Relaxed structures from a DFT study of H2S adsorbed on hydroxylated β-Ga2O3(010), with 5.8 terminal OH and 5.8 bridging OH per nm²

They can include metastable forms and reference structures, such as a clean host or a free molecule. Learned potentials proposed many of the starting structures, and made any amorphous part.

A slab (Ga48H34O88S), relaxed in r2SCAN+rVV10 with the first 64 atoms held:
171
Lattice="11.595 0 0 -2.9132 11.8541 0 0 0 29" pbc="T T F"
H 0.086 2.013 5
H 5.877 2.017 5.003
H 3.481 5.823 5.08
H 9.279 5.826 5.08
H 0.776 6.104 5.14
H 6.575 6.106 5.142
H 3.143 9.469 5.338
H 8.938 9.467 5.337
O 2.661 6.245 5.365
O 8.458 6.245 5.366
O -0.102 5.953 5.536
O 5.697 5.956 5.538
O 2.764 10.25 5.752
O 8.56 10.249 5.751
O -0.211 1.915 5.909
O 5.583 1.913 5.912
H -0.789 7.461 6.334
H 5.008 7.463 6.335
H 4.661 0.448 6.402
H 10.461 0.448 6.402
H -1.98 11.414 6.382
H 3.818 11.414 6.382
H 4.384 3.201 6.571
H 10.173 3.206 6.567
Ga 0.117 4.928 7.009
Ga 5.914 4.929 7.009
Ga 2.827 6.977 6.999
Ga 8.624 6.977 7
O 1.466 0.061 7.066
O 7.263 0.061 7.067
O -1.32 7.886 7.054
O 4.476 7.888 7.054
O 1.3 11.826 7.138
O 7.098 11.827 7.137
O 1.547 3.789 7.156
O 7.344 3.789 7.156
O 4.306 3.982 7.152
O 10.102 3.982 7.155
O 1.374 8.075 7.207
O 7.172 8.075 7.207
Ga 1.709 9.922 7.244
Ga 7.506 9.922 7.244
Ga 1.116 1.959 7.26
Ga 6.912 1.959 7.261
Ga 2.921 4.041 8.534
Ga 8.717 4.042 8.535
Ga 4.236 1.048 8.644
Ga 10.034 1.049 8.644
O 2.686 2.036 8.598
O 8.483 2.036 8.598
O 0.06 5.902 8.586
O 5.857 5.903 8.587
O 2.857 5.961 8.554
O 8.654 5.961 8.554
Ga -0.029 7.827 8.558
Ga 5.768 7.827 8.558
O 0.17 9.835 8.603
O 5.967 9.835 8.604
Ga -1.381 10.825 8.586
Ga 4.416 10.825 8.587
O 2.834 9.941 8.747
O 8.632 9.941 8.747
O 0.025 1.931 8.768
O 5.823 1.93 8.769
O 4.15 3.977 10.046
O 9.948 3.981 10.048
O -1.291 7.879 10.043
O 4.51 7.878 10.05
O 1.541 3.848 10.13
O 7.34 3.852 10.131
Ga -0.035 4.839 10.068
Ga 5.761 4.839 10.069
Ga 2.903 7.003 10.074
Ga 8.693 7.004 10.073
O 1.333 8.014 10.141
O 7.127 8.012 10.143
O 4.278 0.046 10.188
O 10.07 0.046 10.185
Ga 1.329 1.867 10.218
Ga 7.127 1.87 10.218
Ga 1.552 9.991 10.214
Ga 7.346 9.987 10.212
O -1.4 11.812 10.157
O 4.394 11.814 10.159
Ga 2.98 4.04 11.558
Ga 8.777 4.048 11.558
O 0.05 5.904 11.57
O 5.853 5.896 11.573
O 2.819 5.958 11.591
O 8.622 5.966 11.599
Ga -0.121 7.819 11.564
Ga 5.668 7.814 11.594
O 0.094 9.797 11.649
O 5.889 9.799 11.644
Ga 4.353 1.071 11.726
Ga 10.145 1.067 11.723
O 0.167 1.921 11.736
O 5.965 1.936 11.736
O 2.773 2.057 11.652
O 8.568 2.066 11.656
O 8.505 9.936 11.745
Ga -1.479 10.81 11.712
Ga 4.323 10.813 11.715
O 2.712 9.938 11.75
O 4.284 3.991 12.999
O 10.083 4.003 12.999
O -1.397 7.847 13.037
Ga 0.078 4.885 13.082
Ga 5.863 4.895 13.094
Ga 2.831 6.948 13.142
Ga 8.605 6.976 13.136
O 4.42 7.824 13.059
O 4.27 0.041 13.247
O 10.052 0.034 13.24
Ga 1.403 1.893 13.25
O 1.624 3.895 13.155
O 7.429 3.918 13.178
O 1.27 7.946 13.176
O 7.049 7.941 13.177
Ga 1.452 9.967 13.231
Ga 7.221 9.955 13.223
Ga 7.198 1.902 13.252
O -1.434 11.829 13.261
O 4.345 11.84 13.257
Ga 3.195 3.989 14.511
Ga 8.996 3.979 14.505
Ga -0.25 7.856 14.522
O 0.014 1.962 14.643
O 5.814 1.973 14.644
O 2.765 2.161 14.636
O 8.57 2.155 14.633
O 0.075 5.942 14.601
O 5.851 5.914 14.637
Ga 5.532 7.844 14.642
O 0.054 9.713 14.572
O 5.809 9.717 14.553
O 2.816 5.854 14.661
O 8.652 5.89 14.682
O 8.521 9.926 14.723
Ga 4.202 1.034 14.81
Ga 10.002 1.017 14.805
O 2.723 9.927 14.778
Ga -1.407 10.791 14.8
Ga 4.384 10.822 14.807
H -0.05 2.747 15.217
H 5.756 2.746 15.235
H 5.387 5.399 15.344
H -0.352 5.467 15.349
H 3.341 6.42 15.335
H 9.198 6.322 15.372
H 7.993 10.365 15.434
H 2.184 10.398 15.467
O 4.506 4.023 15.885
O 10.295 4.049 15.879
O 4.153 7.601 15.916
H 3.545 8.352 15.915
O -1.254 7.626 16.067
O 4.422 0.001 16.277
O 7.296 11.846 16.282
H 8.265 8.089 16.379
O 4.573 11.561 16.439
O -1.239 11.483 16.455
H 0.868 0.077 16.739
H 6.67 0.123 16.741
H -1.177 8.346 16.7
H 0.629 11.691 16.664
H 6.406 11.723 16.665
H 9.988 3.917 16.78
H 4.188 4.013 16.791
S 7.032 7.768 16.834
H 6.732 9.039 17.157

A slab (Ga48H34O88S), relaxed in r2SCAN+rVV10 with the first 64 atoms held:
171
Lattice="11.595 0 0 -2.9132 11.8541 0 0 0 29" pbc="T T F"
H 0.086 2.013 5
H 5.877 2.017 5.003
H 3.481 5.823 5.08
H 9.279 5.826 5.08
H 0.776 6.104 5.14
H 6.575 6.106 5.142
H 3.143 9.469 5.338
H 8.938 9.467 5.337
O 2.661 6.245 5.365
O 8.458 6.245 5.366
O -0.102 5.953 5.536
O 5.697 5.956 5.538
O 2.764 10.25 5.752
O 8.56 10.249 5.751
O -0.211 1.915 5.909
O 5.583 1.913 5.912
H -0.789 7.461 6.334
H 5.008 7.463 6.335
H 4.661 0.448 6.402
H 10.461 0.448 6.402
H -1.98 11.414 6.382
H 3.818 11.414 6.382
H 4.384 3.201 6.571
H 10.173 3.206 6.567
Ga 0.117 4.928 7.009
Ga 5.914 4.929 7.009
Ga 2.827 6.977 6.999
Ga 8.624 6.977 7
O 1.466 0.061 7.066
O 7.263 0.061 7.067
O -1.32 7.886 7.054
O 4.476 7.888 7.054
O 1.3 11.826 7.138
O 7.098 11.827 7.137
O 1.547 3.789 7.156
O 7.344 3.789 7.156
O 4.306 3.982 7.152
O 10.102 3.982 7.155
O 1.374 8.075 7.207
O 7.172 8.075 7.207
Ga 1.709 9.922 7.244
Ga 7.506 9.922 7.244
Ga 1.116 1.959 7.26
Ga 6.912 1.959 7.261
Ga 2.921 4.041 8.534
Ga 8.717 4.042 8.535
Ga 4.236 1.048 8.644
Ga 10.034 1.049 8.644
O 2.686 2.036 8.598
O 8.483 2.036 8.598
O 0.06 5.902 8.586
O 5.857 5.903 8.587
O 2.857 5.961 8.554
O 8.654 5.961 8.554
Ga -0.029 7.827 8.558
Ga 5.768 7.827 8.558
O 0.17 9.835 8.603
O 5.967 9.835 8.604
Ga -1.381 10.825 8.586
Ga 4.416 10.825 8.587
O 2.834 9.941 8.747
O 8.632 9.941 8.747
O 0.025 1.931 8.768
O 5.823 1.93 8.769
O 9.947 3.979 10.049
O -1.295 7.88 10.038
O 4.504 7.878 10.04
O 7.338 3.849 10.132
O 1.544 3.85 10.138
O 4.146 3.982 10.06
Ga -0.033 4.836 10.068
Ga 5.759 4.839 10.071
Ga 2.898 6.999 10.076
Ga 8.694 7.002 10.072
O 1.329 8.01 10.138
O 7.127 8.013 10.137
O 4.277 0.045 10.186
O 10.072 0.05 10.188
Ga 1.331 1.874 10.217
Ga 7.127 1.87 10.22
Ga 1.55 9.989 10.21
Ga 7.346 9.993 10.21
O -1.398 11.816 10.155
O 4.394 11.815 10.157
Ga 2.99 4.047 11.593
Ga 8.776 4.044 11.559
O 0.043 5.9 11.572
O 5.839 5.897 11.575
O 2.809 5.965 11.6
O 8.609 5.96 11.591
Ga -0.127 7.815 11.561
Ga 5.672 7.817 11.565
O 0.093 9.794 11.645
O 5.891 9.802 11.642
Ga 4.353 1.065 11.726
Ga 10.153 1.068 11.731
O 0.174 1.927 11.739
O 5.966 1.932 11.741
O 2.778 2.062 11.654
O 8.572 2.062 11.66
O 2.712 9.925 11.739
O 8.508 9.942 11.739
Ga -1.474 10.81 11.706
Ga 4.319 10.806 11.708
O 10.078 4.011 13.011
O -1.414 7.85 13.017
O 4.386 7.86 13.021
O 4.251 4.026 13.059
Ga 0.076 4.887 13.087
Ga 5.848 4.887 13.098
Ga 2.809 6.959 13.145
Ga 8.594 6.964 13.13
O 7.047 7.956 13.15
O 4.277 0.013 13.231
Ga 1.431 1.895 13.242
O 1.626 3.909 13.191
O 7.418 3.91 13.177
O 1.245 7.941 13.17
Ga 1.449 9.949 13.225
Ga 7.245 9.96 13.222
O 10.066 0.032 13.251
Ga 7.202 1.89 13.257
O -1.433 11.826 13.253
O 4.363 11.822 13.257
Ga 8.97 3.997 14.504
Ga -0.296 7.862 14.523
Ga 5.507 7.858 14.529
O 0.019 1.966 14.618
O 2.817 2.131 14.592
O 8.581 2.159 14.627
Ga 3.159 4 14.625
O 0.091 5.95 14.615
O 5.93 5.979 14.596
O 0.042 9.708 14.588
O 5.852 9.703 14.587
O 5.842 1.938 14.655
O 2.878 5.923 14.695
O 8.656 5.899 14.67
O 2.745 9.887 14.738
O 8.548 9.886 14.734
Ga 4.236 1 14.795
Ga 10.006 1.021 14.815
Ga -1.404 10.816 14.805
Ga 4.396 10.797 14.803
H -0.03 2.757 15.172
H 5.717 2.758 15.182
H -0.424 5.523 15.33
H 5.487 5.467 15.317
H 3.407 6.44 15.374
H 9.181 6.402 15.357
H 2.211 10.293 15.461
H 8.006 10.286 15.452
O 4.673 4.027 15.809
O 10.224 4.052 15.939
O -1.337 7.521 16.025
O 4.474 7.535 16.039
O 10.247 0.013 16.295
O 1.508 11.835 16.278
H -1.72 8.3 16.438
O 4.573 11.527 16.437
O -1.308 11.611 16.422
H 4.101 8.316 16.456
H 6.68 0.124 16.714
H 0.449 4.05 16.683
H 4.471 4.068 16.747
H 0.638 11.686 16.681
H 6.458 11.699 16.688
H -2.199 11.844 16.721
H 9.817 3.987 16.808
H 1.657 2.506 16.858
S 1.751 3.844 17.006

A slab (Ga48H34O88S), relaxed in r2SCAN+rVV10 with the first 64 atoms held:
171
Lattice="11.595 0 0 -2.9132 11.8541 0 0 0 29" pbc="T T F"
H 0.086 2.013 5
H 5.877 2.017 5.003
H 3.481 5.823 5.08
H 9.279 5.826 5.08
H 0.776 6.104 5.14
H 6.575 6.106 5.142
H 3.143 9.469 5.338
H 8.938 9.467 5.337
O 2.661 6.245 5.365
O 8.458 6.245 5.366
O -0.102 5.953 5.536
O 5.697 5.956 5.538
O 2.764 10.25 5.752
O 8.56 10.249 5.751
O -0.211 1.915 5.909
O 5.583 1.913 5.912
H -0.789 7.461 6.334
H 5.008 7.463 6.335
H 4.661 0.448 6.402
H 10.461 0.448 6.402
H -1.98 11.414 6.382
H 3.818 11.414 6.382
H 4.384 3.201 6.571
H 10.173 3.206 6.567
Ga 0.117 4.928 7.009
Ga 5.914 4.929 7.009
Ga 2.827 6.977 6.999
Ga 8.624 6.977 7
O 1.466 0.061 7.066
O 7.263 0.061 7.067
O -1.32 7.886 7.054
O 4.476 7.888 7.054
O 1.3 11.826 7.138
O 7.098 11.827 7.137
O 1.547 3.789 7.156
O 7.344 3.789 7.156
O 4.306 3.982 7.152
O 10.102 3.982 7.155
O 1.374 8.075 7.207
O 7.172 8.075 7.207
Ga 1.709 9.922 7.244
Ga 7.506 9.922 7.244
Ga 1.116 1.959 7.26
Ga 6.912 1.959 7.261
Ga 2.921 4.041 8.534
Ga 8.717 4.042 8.535
Ga 4.236 1.048 8.644
Ga 10.034 1.049 8.644
O 2.686 2.036 8.598
O 8.483 2.036 8.598
O 0.06 5.902 8.586
O 5.857 5.903 8.587
O 2.857 5.961 8.554
O 8.654 5.961 8.554
Ga -0.029 7.827 8.558
Ga 5.768 7.827 8.558
O 0.17 9.835 8.603
O 5.967 9.835 8.604
Ga -1.381 10.825 8.586
Ga 4.416 10.825 8.587
O 2.834 9.941 8.747
O 8.632 9.941 8.747
O 0.025 1.931 8.768
O 5.823 1.93 8.769
O 4.151 3.978 10.047
O 9.949 3.978 10.046
O -1.289 7.878 10.047
O 4.505 7.881 10.04
O 7.339 3.846 10.13
O 1.542 3.851 10.131
Ga -0.035 4.841 10.072
Ga 5.763 4.837 10.066
Ga 2.896 7.005 10.073
Ga 8.699 7.003 10.073
O 1.329 8.013 10.143
O 7.13 8.015 10.141
O 4.272 0.046 10.186
O 10.075 0.045 10.187
Ga 1.328 1.871 10.218
Ga 7.128 1.866 10.218
Ga 1.548 9.988 10.212
Ga 7.35 9.991 10.214
O -1.404 11.815 10.158
O 4.396 11.811 10.158
Ga 2.98 4.049 11.557
Ga 8.783 4.039 11.558
O 0.054 5.901 11.575
O 5.848 5.903 11.565
O 2.821 5.965 11.595
O 8.615 5.957 11.588
Ga -0.13 7.818 11.588
Ga 5.673 7.818 11.563
O 0.089 9.802 11.644
Ga 4.347 1.069 11.723
Ga 10.152 1.064 11.728
O 0.166 1.934 11.737
O 5.966 1.92 11.737
O 2.77 2.066 11.657
O 8.574 2.055 11.654
O 5.89 9.798 11.65
O 2.704 9.939 11.749
Ga -1.476 10.816 11.715
Ga 4.317 10.808 11.712
O 8.507 9.94 11.753
O 4.288 4 12.995
O 10.089 3.999 13.002
O 4.392 7.846 13.025
Ga 0.07 4.907 13.102
Ga 5.879 4.882 13.075
Ga 8.619 6.949 13.136
Ga 2.803 6.967 13.139
O -1.385 7.823 13.052
O 4.255 0.037 13.242
Ga 7.202 1.891 13.25
O 1.63 3.923 13.175
O 7.427 3.892 13.151
O 1.248 7.944 13.179
O 7.06 7.946 13.171
Ga 1.426 9.958 13.227
Ga 7.239 9.958 13.233
O 10.062 0.033 13.251
Ga 1.401 1.911 13.252
O -1.454 11.846 13.258
O 4.361 11.826 13.262
Ga 3.207 3.997 14.508
Ga 8.992 3.988 14.506
Ga 5.526 7.841 14.524
O 0.003 9.722 14.546
O 0.015 1.972 14.645
O 5.817 1.961 14.646
O 2.772 2.169 14.633
O 8.567 2.16 14.636
O 5.901 5.936 14.593
Ga -0.273 7.851 14.619
O 5.837 9.696 14.582
O 0.064 5.926 14.655
O 2.862 5.891 14.68
O 8.622 5.855 14.655
O 2.716 9.928 14.749
Ga 4.202 1.031 14.802
Ga 10.001 1.03 14.812
O 8.516 9.92 14.776
Ga -1.423 10.826 14.803
Ga 4.389 10.794 14.803
H 5.749 2.747 15.22
H -0.048 2.751 15.227
H -0.421 5.414 15.35
H 5.452 5.458 15.328
H 9.144 6.414 15.331
H 3.411 6.384 15.355
H 2.191 10.405 15.441
H 7.978 10.385 15.469
O 4.529 4.035 15.866
O 10.298 4.033 15.888
O -1.626 7.598 15.922
H 9.358 8.346 15.931
O 4.51 7.498 16.034
O 10.227 0 16.281
O 1.483 11.848 16.274
O -1.235 11.545 16.445
O 4.565 11.522 16.441
H 4.164 8.263 16.501
H 6.678 0.13 16.718
H 0.59 11.736 16.656
H 6.435 11.689 16.669
H 0.859 0.098 16.752
H 4.226 4.01 16.777
H 9.972 3.953 16.788
S 1.342 7.969 16.822
H 0.843 9.196 17.062
H 0.342 7.387 17.509
